Relaxed structures from a DFT study of interstitial H near the interface of amorphous HfO2 on amorphous In3GaZn2O8

They can include metastable forms and reference structures, such as a clean host or a free molecule. Learned potentials proposed many of the starting structures, and made any amorphous part.

A periodic cell (Ga10HHf40In30O160Zn20, charge -1), relaxed in r2SCAN:
261
Lattice="11 0 0 0 11 0 0 0 26.6804" pbc="T T T"
O 4.338 5.734 0.329
In 1.723 9.249 0.263
O 5.058 0.001 0.518
O 3.469 8.256 0.737
Ga 0.842 4.074 0.75
O 10.514 5.39 0.912
In 9.63 1.825 0.954
Zn 5.07 1.869 1.079
O 0.4 7.783 1.128
O 6.998 5.3 1.435
Zn 6.905 7.395 1.435
O 7.423 9.643 1.483
O 8.855 7.335 1.589
In 9.629 9.38 1.801
O 0.591 2.605 1.923
O 0.721 10.198 1.921
In 1.885 0.944 2.008
O 1.943 5.043 1.991
In 4.858 9.502 1.965
In 3.665 6.497 2.116
Zn 7.236 0.41 2.273
In 8.884 5.261 2.336
O 3.578 2.152 2.42
Ga 0.735 6.451 2.406
O 9.256 0.395 2.48
O 6.437 2.271 2.492
Zn 5.928 4.113 2.47
O 9.155 3.198 2.754
O 5.386 7.605 2.774
O 3.138 10.407 2.968
Zn 3.028 3.788 3.301
O 2.12 7.327 3.298
O 4.6 5.013 3.478
O 5.794 10.71 3.532
O 10.514 5.901 3.67
In 1.561 9.233 3.745
Zn 4.258 0.862 3.845
Zn 7.766 2.433 3.944
O 10.284 9.075 3.896
In 10.996 3.389 3.995
O 7.891 5.614 4.231
O 0.716 1.272 4.269
In 9.978 0.112 4.536
In 5.778 6.566 4.684
In 9.255 7.362 4.688
O 1.867 3.915 4.807
O 8.028 0.683 4.901
O 7.293 8.083 4.875
In 6.646 9.935 5.305
O 3.547 1.387 5.501
O 7.042 3.088 5.644
O 9.777 3.622 5.651
O 3.862 6.901 5.707
O 1.883 9.233 5.805
Ga 8.082 4.647 5.851
In 1.56 1.229 6.245
In 2.652 5.229 6.235
O 4.763 9.73 6.337
O 6.331 5.487 6.382
O 9.914 7.982 6.545
O 10.69 0.069 6.55
Ga 3.409 8.455 6.584
Ga 4.305 0.448 6.918
In 7.665 1.435 6.896
Zn 5.524 3.564 6.896
Zn 0.335 9.202 6.996
O 7.491 10.37 7.166
O 8.84 5.374 7.402
O 1.017 5.519 7.429
O 5.631 1.559 7.49
O 3.85 4.192 7.519
In 10.545 3.991 7.695
O 2.748 0.348 7.858
O 0.84 2.289 7.943
Ga 9.149 7.117 7.938
O 9.059 2.288 8.098
Zn 6.493 6.016 8.21
O 2.986 8.086 8.365
In 10.309 0.564 8.643
O 7.546 7.61 8.733
O 6.415 4.024 8.814
O 0.581 9.739 8.879
Zn 1.461 6.637 8.957
In 7.035 9.709 9.052
O 10.438 6.998 9.248
Zn 2.155 2.049 9.346
Zn 5.493 1.304 9.544
In 2.677 9.911 9.479
In 4.419 4.431 9.583
O 9.117 9.928 9.622
O 4.972 10.36 9.568
In 8.043 3.211 9.816
O 10.007 4.219 9.806
O 5.372 6.424 9.791
O 7.348 1.098 9.947
O 4.025 2.438 9.9
O 2.72 5.554 10.15
Ga 10.602 8.728 10.254
O 10.245 1.198 10.612
O 2.281 0.537 10.686
In 3.729 7.313 10.7
O 1.45 7.773 10.692
Ga 9.789 5.918 10.767
O 7.967 5.395 11.106
In 7.025 7.199 11.112
O 1.626 3.008 11.154
O 6.724 9.269 11.208
O 9.264 7.689 11.334
In 8.554 0.063 11.432
O 3.517 9.171 11.564
Ga 5.104 10.166 11.591
In 10.606 3.042 11.67
Zn 0.763 0.404 11.836
O 8.497 3.053 11.895
O 0.077 9.627 11.919
In 3.462 1.97 11.958
O 4.015 4.099 12.125
In 2.017 4.852 12.064
O 5.256 0.92 12.212
O 10.864 5.246 12.168
H 8.13 2.246 12.48
O 5.205 6.877 12.457
In 1.445 8.302 12.772
Zn 8.027 4.673 12.944
O 7.853 1.124 13.141
O 10.816 1.491 13.152
Ga 4.928 5.213 13.23
In 9.211 8.813 13.191
O 2.343 6.474 13.432
O 2.541 0.972 13.586
O 5.269 9.907 13.67
O 6.372 4.224 13.755
O 7.671 7.401 13.817
O 1.176 3.872 13.946
O 10.76 7.522 13.914
Zn 5.887 8.067 13.959
Hf 6.27 0.6 14.24
O 9.234 4.692 14.433
Hf 0.075 5.615 14.409
Zn 3.397 10.386 14.355
Zn 9.579 0.757 14.552
Hf 1.104 1.978 14.733
O 2.265 8.791 14.716
O 4.327 5.35 15.017
O 5.064 2.021 15.07
O 8.009 0.124 15.434
Hf 3.117 6.993 15.405
O 0.432 10.984 15.417
Zn 8.293 6.713 15.485
O 10.295 2.4 15.635
O 4.897 8.022 15.644
Hf 5.792 3.931 15.715
O 1.522 5.849 15.959
O 2.405 2.421 16.255
O 7.454 2.723 16.256
O 10.013 5.994 16.299
O 3.078 10.778 16.31
O 5.77 10.878 16.251
Hf 9.191 3.886 16.397
O 7.007 5.407 16.361
Hf 1.332 9.78 16.648
Hf 4.296 1.275 16.874
O 7.625 7.955 16.981
Hf 5.792 8.982 17.174
Hf 7.753 0.87 17.276
O 4.699 3.44 17.348
O 2.521 7.845 17.339
O 10.802 8.317 17.377
O 0.063 4.077 17.602
Hf 0.603 6.439 17.69
O 9.471 10.678 17.673
Hf 1.94 3.335 17.934
O 8.562 4.61 18.222
O 9.179 2.048 18.282
Hf 7.046 6.033 18.319
Hf 9.023 8.808 18.296
O 5.929 1.303 18.358
O 5.293 7.414 18.392
O 4.467 9.909 18.546
O 7.202 10.023 18.507
O 1.266 10.683 18.487
O 3.332 1.938 18.702
O 2.142 5.18 18.755
Hf 10.441 0.554 19.245
O 0.847 2.129 19.15
Hf 3.558 8.151 19.318
Hf 5.227 3.036 19.438
Hf 9.98 3.651 19.429
O 5.949 4.87 19.37
O 10.635 5.864 19.513
O 8.315 7.187 19.461
O 1.435 7.711 19.744
O 9.978 9.464 19.997
Hf 5.888 10.722 20.032
Hf 2.474 0.67 20.078
O 6.792 2.478 20.54
O 4.493 1.039 20.736
O 9.786 1.932 20.737
O 8.686 4.509 20.749
Hf 1.486 5.775 20.653
O 3.594 6.608 20.655
O 2.701 9.695 20.722
O 5.097 9.066 20.937
O 0.616 0.175 21.017
O 0.45 3.989 21.049
O 4.248 3.7 21.136
Hf 9.264 6.356 21.123
Hf 0.678 9.071 21.185
O 7.341 10.687 21.373
O 2.278 1.919 21.718
O 0.066 6.975 21.896
Hf 7.471 3.498 22.025
Hf 0.297 2.147 22.078
O 8.006 7.622 22.089
Hf 4.375 5.501 22.191
O 6.386 5.215 22.394
O 2.243 5.636 22.542
Hf 4.131 2.15 22.639
Hf 3.894 9.133 22.569
Hf 8.187 9.539 22.658
O 1.941 8.562 22.818
O 10.199 9.402 22.802
O 4.178 0.028 23.12
O 8.832 5.365 23.099
O 6.169 2.365 23.281
O 8.88 2.612 23.304
O 4.776 7.368 23.285
O 4.021 4.062 23.618
O 0.593 0.668 23.734
O 0.423 3.245 23.821
Hf 7.246 6.594 23.805
Hf 1.339 6.87 23.826
O 7.257 8.655 24.267
O 8.599 10.922 24.263
Hf 9.717 4.201 24.548
O 3.202 1.838 24.556
Hf 7.508 1.71 24.698
Hf 10.493 10.246 24.691
O 6.123 0.185 24.932
O 10.919 5.907 24.905
O 3.721 9.199 24.873
O 5.751 5.793 25.006
O 2.788 6.305 25.063
O 0.574 8.501 25.245
Hf 4.115 0.118 25.258
Hf 1.169 1.889 25.272
O 8.047 3.509 25.522
O 8.39 6.28 25.506
Hf 3.861 4.309 25.587
Hf 4.474 7.381 25.59
Hf 7.274 9.886 26.083
O 10.838 0.558 26.21
O 10.602 3.119 26.208
O 9.281 9.146 26.222
O 5.295 3.135 26.34
O 2.17 3.508 26.282
Zn 6.754 4.694 26.311
Hf 10.025 7.111 26.354
O 2.381 0.314 26.517
O 6.032 8.287 26.568
O 7.92 0.955 26.658

A periodic cell (Ga10HHf40In30O160Zn20, net moment 1 μB), relaxed in r2SCAN:
261
Lattice="11 0 0 0 11 0 0 0 26.6804" pbc="T T T"
O 4.336 5.75 0.337
In 1.714 9.256 0.261
O 5.049 0.024 0.517
O 3.463 8.269 0.732
Ga 0.835 4.09 0.75
O 10.503 5.401 0.917
In 9.624 1.844 0.954
Zn 5.05 1.889 1.082
O 0.393 7.794 1.131
O 6.997 5.315 1.431
Zn 6.894 7.402 1.431
O 7.407 9.66 1.479
O 8.844 7.348 1.588
In 9.603 9.395 1.793
O 0.58 2.62 1.923
O 0.691 10.222 1.901
In 1.875 0.962 1.978
O 1.935 5.064 1.985
In 4.851 9.517 1.953
In 3.65 6.52 2.119
Zn 7.212 0.443 2.238
In 8.875 5.271 2.344
O 3.56 2.172 2.421
Ga 0.721 6.462 2.41
O 9.229 0.413 2.472
O 6.422 2.295 2.49
Zn 5.909 4.135 2.45
O 9.142 3.208 2.764
O 5.377 7.624 2.771
O 3.118 10.423 2.937
Zn 3.016 3.812 3.293
O 2.101 7.35 3.301
O 4.591 5.031 3.474
O 5.772 10.737 3.514
O 10.497 5.925 3.672
In 1.522 9.261 3.7
Zn 4.226 0.873 3.834
O 10.251 9.094 3.891
Zn 7.734 2.46 3.952
In 10.987 3.389 3.997
O 7.878 5.626 4.247
O 0.687 1.277 4.269
In 9.937 0.134 4.51
In 5.764 6.581 4.676
In 9.232 7.38 4.678
O 1.851 3.955 4.791
O 7.995 0.712 4.91
O 7.277 8.101 4.881
In 6.624 9.959 5.271
O 3.504 1.361 5.502
O 9.767 3.643 5.648
O 7.019 3.114 5.667
O 3.825 6.922 5.663
O 1.845 9.347 5.757
Ga 8.07 4.661 5.867
In 1.536 1.119 6.23
In 2.616 5.26 6.225
O 4.751 9.722 6.331
O 6.316 5.528 6.394
O 10.634 0.04 6.524
Ga 3.35 8.486 6.505
O 9.907 7.93 6.56
Ga 4.277 0.432 6.911
In 7.632 1.448 6.909
Zn 5.493 3.598 6.903
Zn 0.31 9.182 6.981
O 7.456 10.376 7.149
O 5.587 1.574 7.46
O 3.827 4.254 7.531
O 8.819 5.315 7.459
O 1.003 5.505 7.465
In 10.558 3.962 7.676
O 2.745 0.301 7.898
O 0.828 2.23 7.927
Ga 9.16 7.049 7.951
O 9.05 2.311 8.085
Zn 6.372 6.051 8.218
O 2.841 8.095 8.236
In 10.307 0.587 8.584
O 6.336 4.08 8.836
O 7.545 7.56 8.757
Zn 1.502 6.695 8.945
O 0.505 9.763 8.865
In 6.967 9.624 8.977
Zn 2.165 1.936 9.308
O 10.441 6.992 9.289
Zn 5.443 1.302 9.481
In 2.635 9.784 9.513
In 4.334 4.46 9.6
O 9.046 9.921 9.591
O 5.001 10.333 9.581
In 8.007 3.305 9.784
O 10.009 4.197 9.82
O 5.306 6.491 9.848
O 7.3 1.237 9.854
O 3.988 2.432 9.882
O 2.658 5.63 10.22
Ga 10.553 8.751 10.247
O 10.25 1.166 10.574
O 2.271 0.453 10.7
O 1.431 8.002 10.676
Ga 9.802 5.892 10.781
O 7.981 5.355 11.119
In 3.748 7.202 11.09
In 7.045 7.192 11.058
In 8.462 0.136 11.213
O 1.637 2.966 11.157
O 6.819 9.312 11.235
O 9.234 7.67 11.363
In 10.603 3.005 11.621
O 3.589 9.171 11.624
Ga 5.163 10.171 11.588
Zn 0.733 0.38 11.817
In 3.477 1.932 11.932
O 8.481 2.982 11.909
O 10.866 9.657 12.01
O 4.048 4.104 12.075
In 2.014 4.793 12.106
O 5.296 0.922 12.222
O 10.858 5.205 12.187
H 8.186 2.177 12.448
O 5.394 6.829 12.527
In 1.436 8.364 12.767
Zn 8.011 4.61 12.952
O 7.96 0.813 13.062
O 10.848 1.502 13.142
Ga 4.954 5.162 13.249
O 2.638 6.584 13.179
In 9.279 8.668 13.268
O 2.58 0.96 13.582
O 5.325 9.896 13.693
O 6.374 4.147 13.779
O 7.735 7.41 13.928
O 10.873 7.425 13.881
O 1.233 3.883 13.965
Zn 5.949 8.067 14.011
Hf 6.319 0.569 14.253
Zn 3.44 10.377 14.347
Hf 0.021 5.519 14.428
O 9.194 4.627 14.456
Zn 9.647 0.721 14.566
Hf 1.147 1.948 14.734
O 2.282 8.789 14.672
O 4.319 5.327 15.009
O 5.092 1.99 15.091
O 8.048 0.173 15.443
Hf 3.148 7.014 15.368
O 0.457 10.958 15.395
O 10.35 2.396 15.627
Zn 8.292 6.674 15.588
O 4.917 8.01 15.659
Hf 5.784 3.911 15.751
O 1.527 5.891 15.873
O 5.81 10.852 16.248
O 2.426 2.396 16.258
O 7.455 2.72 16.276
O 10.02 5.952 16.295
O 3.099 10.748 16.296
Hf 9.206 3.83 16.438
O 6.955 5.414 16.398
Hf 1.354 9.763 16.672
Hf 4.314 1.239 16.886
O 7.636 7.953 17.013
Hf 5.807 8.974 17.203
Hf 7.767 0.866 17.302
O 2.522 7.852 17.297
O 4.676 3.428 17.366
O 10.807 8.3 17.37
O 0.108 4.083 17.596
Hf 0.639 6.426 17.668
O 9.48 10.68 17.686
Hf 1.986 3.328 17.937
O 9.216 2.077 18.24
O 8.581 4.622 18.225
Hf 9.042 8.803 18.32
O 5.942 1.294 18.36
Hf 7.046 6.027 18.357
O 5.301 7.413 18.416
O 4.478 9.92 18.54
O 7.216 10.021 18.523
O 1.28 10.682 18.481
O 3.348 1.91 18.704
O 2.167 5.194 18.731
O 0.875 2.134 19.148
Hf 10.464 0.567 19.243
Hf 10.015 3.672 19.435
O 5.954 4.853 19.39
Hf 3.581 8.162 19.355
Hf 5.232 3.019 19.459
O 10.658 5.876 19.5
O 8.325 7.19 19.48
O 1.466 7.725 19.737
O 9.998 9.469 20.002
Hf 5.895 10.723 20.046
Hf 2.486 0.679 20.101
O 6.812 2.468 20.537
Hf 1.507 5.787 20.647
O 4.505 1.049 20.745
O 9.8 1.946 20.716
O 8.702 4.514 20.744
O 3.608 6.6 20.657
O 2.707 9.709 20.735
O 5.086 9.059 20.926
O 0.62 0.184 21.017
O 0.468 3.999 21.041
O 4.253 3.7 21.146
Hf 9.28 6.36 21.135
Hf 0.689 9.077 21.194
O 7.342 10.683 21.383
O 2.282 1.928 21.729
O 0.086 6.986 21.886
Hf 7.483 3.503 22.02
Hf 0.299 2.154 22.085
O 8.018 7.624 22.093
Hf 4.383 5.504 22.207
O 6.395 5.216 22.396
O 2.248 5.644 22.54
Hf 3.897 9.141 22.588
Hf 4.138 2.16 22.655
Hf 8.197 9.539 22.666
O 1.95 8.568 22.825
O 10.21 9.407 22.804
O 4.183 0.038 23.122
O 8.843 5.373 23.093
O 6.178 2.373 23.274
O 8.893 2.616 23.293
O 4.785 7.374 23.283
O 4.025 4.069 23.628
O 0.593 0.68 23.73
O 0.429 3.26 23.818
Hf 7.249 6.598 23.807
Hf 1.343 6.874 23.83
O 7.26 8.658 24.268
O 8.603 10.927 24.262
Hf 9.72 4.212 24.549
O 3.204 1.846 24.562
Hf 7.514 1.714 24.692
Hf 10.498 10.257 24.694
O 6.125 0.193 24.929
O 10.922 5.915 24.91
O 3.728 9.206 24.868
O 5.751 5.803 25.009
O 2.791 6.31 25.062
O 0.573 8.509 25.244
Hf 4.116 0.127 25.262
Hf 1.167 1.902 25.271
O 8.046 3.515 25.509
O 8.393 6.279 25.501
Hf 3.857 4.323 25.599
Hf 4.476 7.388 25.595
Hf 7.274 9.894 26.078
O 10.833 0.577 26.205
O 10.6 3.134 26.206
O 9.28 9.156 26.222
O 5.293 3.155 26.35
O 2.169 3.513 26.291
Zn 6.759 4.699 26.309
Hf 10.022 7.119 26.358
O 2.373 0.319 26.51
O 6.028 8.301 26.566
O 7.917 0.968 26.657

A periodic cell (Ga10HHf40In30O160Zn20, charge -1), relaxed in HSE06:
261
Lattice="11 0 0 0 11 0 0 0 26.6804" pbc="T T T"
O 4.332 5.79 0.328
In 1.714 9.247 0.258
O 5.037 0.034 0.528
O 3.47 8.295 0.724
Ga 0.832 4.078 0.76
O 10.511 5.401 0.92
In 9.644 1.824 0.957
Zn 5.07 1.889 1.11
O 0.401 7.793 1.117
O 7.033 5.321 1.432
Zn 6.9 7.409 1.428
O 7.429 9.675 1.471
O 8.855 7.362 1.566
In 9.612 9.402 1.794
In 1.913 0.946 1.929
O 0.612 2.589 1.92
O 0.704 10.219 1.895
O 1.942 5.073 1.965
In 4.846 9.529 1.957
In 3.664 6.536 2.114
Zn 7.226 0.423 2.298
O 3.57 2.155 2.444
Zn 5.938 4.14 2.438
In 8.9 5.282 2.356
Ga 0.731 6.465 2.399
O 9.249 0.415 2.481
O 6.466 2.301 2.492
O 9.193 3.223 2.771
O 5.378 7.639 2.764
O 3.111 10.419 2.932
Zn 3.026 3.825 3.268
O 2.113 7.37 3.26
O 4.61 5.043 3.442
O 5.76 10.726 3.533
O 10.492 5.986 3.658
In 1.522 9.261 3.693
Zn 4.192 0.847 3.878
O 10.249 9.104 3.882
Zn 7.781 2.464 3.954
In 0.011 3.344 4.025
O 7.896 5.625 4.245
O 0.668 1.276 4.332
In 9.945 0.117 4.541
In 5.769 6.573 4.679
In 9.232 7.392 4.684
O 1.855 4.006 4.751
O 8.003 0.686 4.897
O 7.273 8.099 4.852
In 6.61 9.937 5.29
O 3.485 1.338 5.545
O 3.828 6.909 5.647
O 7.056 3.102 5.665
O 9.788 3.641 5.656
O 1.838 9.313 5.736
Ga 8.091 4.661 5.865
In 2.629 5.244 6.229
In 1.523 1.078 6.286
O 4.733 9.731 6.299
O 6.338 5.519 6.38
O 9.909 7.923 6.55
Ga 3.356 8.477 6.495
O 10.623 0.018 6.558
In 7.635 1.423 6.889
Zn 5.534 3.578 6.911
Ga 4.282 0.421 6.958
Zn 0.319 9.166 6.993
O 7.429 10.369 7.154
O 8.844 5.328 7.434
O 5.609 1.559 7.478
O 3.866 4.251 7.5
O 1.031 5.458 7.473
In 10.556 3.946 7.696
O 2.737 0.268 7.907
O 0.816 2.212 7.946
Ga 9.165 7.059 7.955
O 9.032 2.26 8.089
Zn 6.431 6.027 8.221
O 2.862 8.089 8.215
In 10.267 0.544 8.64
O 7.551 7.578 8.733
O 6.385 4.038 8.837
O 0.521 9.73 8.873
Zn 1.528 6.645 8.959
In 7.013 9.67 9.032
Zn 2.167 1.926 9.33
O 10.461 6.987 9.271
Zn 5.487 1.293 9.539
In 2.625 9.756 9.533
In 4.371 4.433 9.562
O 9.064 9.928 9.606
O 5.005 10.343 9.551
In 8.024 3.211 9.801
O 9.991 4.191 9.8
O 5.312 6.441 9.823
O 4.011 2.435 9.89
O 7.34 1.135 9.975
O 2.708 5.529 10.222
Ga 10.537 8.74 10.228
O 10.23 1.156 10.609
O 1.58 7.862 10.636
O 2.305 0.45 10.69
Ga 9.79 5.894 10.77
In 3.736 7.189 11
O 7.974 5.389 11.115
In 7.021 7.175 11.06
O 1.619 2.942 11.165
O 6.732 9.232 11.198
O 9.255 7.67 11.319
In 8.522 0.056 11.433
In 10.597 3.005 11.62
O 3.593 9.143 11.604
Ga 5.134 10.156 11.563
Zn 0.753 0.38 11.812
In 3.464 1.924 11.936
O 8.505 3.049 11.877
O 0.088 9.589 11.879
In 2.013 4.763 12.111
O 5.256 0.895 12.206
O 4.007 4.046 12.168
O 10.871 5.214 12.159
H 8.135 2.252 12.456
O 5.311 6.807 12.508
In 1.425 8.279 12.752
Zn 7.998 4.637 12.943
O 7.848 1.147 13.141
O 10.841 1.494 13.139
In 9.206 8.81 13.161
Ga 4.914 5.161 13.272
O 2.546 6.527 13.266
O 2.561 0.973 13.588
O 5.308 9.91 13.696
O 6.365 4.189 13.794
O 7.722 7.438 13.878
O 10.776 7.479 13.855
O 1.183 3.889 13.97
Zn 5.933 8.076 13.968
Hf 6.283 0.603 14.25
Zn 3.41 10.369 14.333
O 9.196 4.669 14.446
Hf 0.013 5.577 14.395
Zn 9.552 0.804 14.509
Hf 1.113 1.948 14.733
O 2.258 8.781 14.68
O 4.319 5.335 15.046
O 5.072 2.009 15.102
O 8.016 0.141 15.437
Hf 3.133 7.015 15.379
O 0.466 10.994 15.432
Zn 8.284 6.707 15.527
O 10.301 2.407 15.614
O 4.91 8.017 15.647
Hf 5.787 3.922 15.751
O 1.502 5.906 15.877
O 2.404 2.396 16.265
O 7.45 2.722 16.288
O 10.012 5.973 16.289
O 3.105 10.748 16.302
O 5.797 10.881 16.277
Hf 9.192 3.864 16.416
O 6.991 5.404 16.392
Hf 1.355 9.778 16.657
Hf 4.3 1.256 16.888
O 7.628 7.949 17.017
Hf 5.796 8.979 17.184
Hf 7.754 0.862 17.282
O 2.519 7.842 17.314
O 4.68 3.42 17.369
O 10.803 8.308 17.383
O 0.088 4.083 17.593
Hf 0.617 6.429 17.653
O 9.462 10.68 17.693
Hf 1.962 3.328 17.933
O 8.584 4.624 18.228
O 9.207 2.063 18.26
Hf 7.055 6.034 18.339
Hf 9.033 8.808 18.315
O 5.936 1.295 18.38
O 5.303 7.419 18.407
O 4.474 9.907 18.547
O 7.202 10.017 18.518
O 1.273 10.691 18.488
O 3.339 1.93 18.713
O 2.144 5.192 18.728
Hf 10.455 0.568 19.239
O 0.864 2.138 19.153
Hf 10.002 3.663 19.427
O 5.956 4.854 19.36
Hf 3.585 8.153 19.351
Hf 5.233 3.025 19.456
O 10.656 5.88 19.506
O 8.328 7.192 19.48
O 1.471 7.727 19.758
O 9.995 9.475 20.002
Hf 5.88 10.715 20.03
Hf 2.475 0.683 20.093
O 6.799 2.487 20.557
Hf 1.502 5.79 20.639
O 4.496 1.043 20.744
O 9.803 1.945 20.723
O 8.7 4.513 20.746
O 3.604 6.584 20.651
O 2.702 9.716 20.738
O 5.07 9.05 20.924
O 0.62 0.192 21.014
O 0.461 4.002 21.039
Hf 9.284 6.355 21.123
O 4.266 3.704 21.157
Hf 0.688 9.082 21.187
O 7.322 10.659 21.378
O 2.285 1.93 21.728
O 0.084 6.986 21.89
Hf 7.476 3.519 22.03
Hf 0.303 2.163 22.073
O 8.033 7.619 22.099
Hf 4.372 5.507 22.215
O 6.389 5.233 22.401
O 2.244 5.646 22.537
Hf 3.892 9.151 22.582
Hf 4.141 2.16 22.651
Hf 8.199 9.536 22.657
O 1.948 8.571 22.822
O 10.212 9.411 22.803
O 4.196 0.043 23.128
O 8.835 5.362 23.088
O 6.18 2.379 23.288
O 8.886 2.626 23.3
O 4.772 7.384 23.28
O 4.027 4.068 23.639
O 0.589 0.688 23.725
O 0.413 3.259 23.822
Hf 7.257 6.6 23.803
Hf 1.342 6.879 23.819
O 7.273 8.658 24.264
O 8.608 10.921 24.251
O 3.202 1.838 24.562
Hf 9.71 4.224 24.558
Hf 7.53 1.714 24.685
Hf 10.505 10.26 24.685
O 6.134 0.202 24.946
O 10.927 5.923 24.907
O 3.731 9.217 24.858
O 5.755 5.823 25.01
O 2.8 6.322 25.051
O 0.583 8.519 25.242
Hf 4.124 0.13 25.262
Hf 1.164 1.914 25.257
O 8.034 3.519 25.501
O 8.412 6.265 25.487
Hf 3.845 4.354 25.604
Hf 4.482 7.409 25.589
Hf 7.296 9.903 26.076
O 10.845 0.582 26.193
O 10.593 3.133 26.217
O 9.297 9.161 26.216
O 2.159 3.525 26.278
Zn 6.755 4.705 26.31
O 5.26 3.206 26.413
Hf 10.025 7.122 26.362
O 2.375 0.306 26.507
O 7.952 0.97 26.636
O 6.039 8.319 26.56
